Relaxed surfaces of Y3Co8Sn4 (P63mc)

Miller indices refer to the conventional cell with roughly a = 8.9 Å, c = 7.4 Å. A slab's termination, or an adsorbate's site, needn't be the most stable one. Unless it was free, the lattice is the bulk crystal's, which may come from another functional.

A (11-20) slab (32 Co, 16 Sn and 12 Y atoms), relaxed in RPBE:
60
Lattice="7.4964 0 0 0 15.626 0 0 0 24.4826" pbc="T T F"
Sn 5.961 6.522 7.47
Sn 2.213 9.103 7.47
Co 1.189 6.618 8.025
Co 4.937 9.008 8.025
Y 7.388 3.844 8.385
Y 3.64 11.782 8.385
Co 3.593 7.07 8.644
Co 7.341 8.556 8.644
Sn 2.431 4.99 9.798
Sn 6.179 10.636 9.798
Sn 4.86 2.572 9.933
Sn 1.112 13.054 9.933
Co 1.928 2.496 9.967
Co 5.158 5.32 9.974
Co 7.385 6.297 9.996
Co 1.723 7.85 9.978
Co 5.471 7.776 9.978
Co 3.637 9.329 9.996
Co 1.41 10.306 9.974
Co 5.676 13.13 9.967
Y 7.463 0.456 10.107
Y 3.715 15.17 10.107
Co 3.568 7.011 11.275
Co 7.316 8.615 11.275
Y 0.025 3.645 11.807
Y 3.773 11.981 11.807
Co 1.33 6.534 12.074
Co 5.078 9.092 12.074
Sn 2.244 1.343 12.183
Sn 5.992 14.283 12.183
Sn 5.992 6.47 12.3
Sn 2.244 9.156 12.3
Co 5.079 1.279 12.409
Co 1.331 14.347 12.409
Y 3.773 4.168 12.676
Y 0.024 11.458 12.676
Co 7.316 0.802 13.208
Co 3.568 14.824 13.208
Y 3.715 7.357 14.376
Y 7.463 8.269 14.376
Co 1.723 0.037 14.505
Co 3.637 1.516 14.487
Co 1.41 2.493 14.51
Sn 1.112 5.241 14.55
Co 5.677 5.317 14.516
Co 1.928 10.309 14.516
Sn 4.861 10.385 14.55
Co 5.158 13.133 14.51
Co 7.385 14.11 14.487
Co 5.472 15.589 14.505
Sn 6.179 2.823 14.685
Sn 2.431 12.802 14.685
Co 7.342 0.744 15.839
Co 3.594 14.882 15.839
Y 3.639 3.968 16.098
Y 7.388 11.658 16.098
Co 4.937 1.195 16.458
Co 1.189 14.431 16.458
Sn 2.213 1.29 17.013
Sn 5.961 14.336 17.013

A (11-20) slab with O added as an adsorbate (32 Co, 1 O, 16 Sn and 12 Y atoms, net moment 1 μB), relaxed in RPBE with the first 30 atoms held:
61
Lattice="7.4964 0 0 0 15.626 0 0 0 24.4826" pbc="T T F"
Sn 5.961 6.522 6.22
Sn 2.213 9.103 6.22
Co 1.189 6.618 6.775
Co 4.937 9.008 6.775
Y 7.388 3.844 7.135
Y 3.64 11.782 7.135
Co 3.593 7.07 7.394
Co 7.341 8.556 7.394
Sn 2.431 4.99 8.548
Sn 6.179 10.636 8.548
Co 1.928 2.496 8.717
Sn 4.86 2.572 8.683
Co 5.158 5.32 8.724
Co 7.385 6.297 8.746
Co 1.723 7.85 8.728
Co 5.471 7.776 8.728
Co 3.637 9.329 8.746
Co 1.41 10.306 8.724
Sn 1.112 13.054 8.683
Co 5.676 13.13 8.717
Y 7.463 0.456 8.857
Y 3.715 15.17 8.857
Co 3.568 7.011 10.025
Co 7.316 8.615 10.025
Y 0.025 3.645 10.557
Y 3.773 11.981 10.557
Co 1.33 6.534 10.824
Co 5.078 9.092 10.824
Sn 2.244 1.343 10.933
Sn 5.992 14.283 10.933
Sn 6.011 6.476 11.053
Sn 2.219 9.152 11.074
Co 5.072 1.275 11.154
Co 1.326 14.342 11.156
Y 3.781 4.163 11.42
Y 0.015 11.488 11.378
Co 7.318 0.794 11.963
Co 3.566 14.817 11.96
Y 3.738 7.319 13.107
Co 3.63 1.515 13.237
Sn 4.848 10.396 13.245
Co 7.37 14.101 13.245
Co 1.721 0.029 13.257
Co 1.402 2.481 13.263
Sn 1.127 5.223 13.288
Co 5.679 5.316 13.265
Y 7.423 8.233 13.286
Co 2.037 10.271 13.342
Co 5.141 13.151 13.259
Co 5.467 15.6 13.252
Sn 6.173 2.817 13.431
Sn 2.379 12.811 13.405
Co 7.34 0.74 14.592
Co 3.594 14.86 14.584
O 0.769 9.653 14.665
Y 3.642 3.958 14.852
Y 7.362 11.563 14.935
Co 4.935 1.18 15.209
Co 1.187 14.426 15.216
Sn 2.214 1.279 15.761
Sn 5.968 14.338 15.771
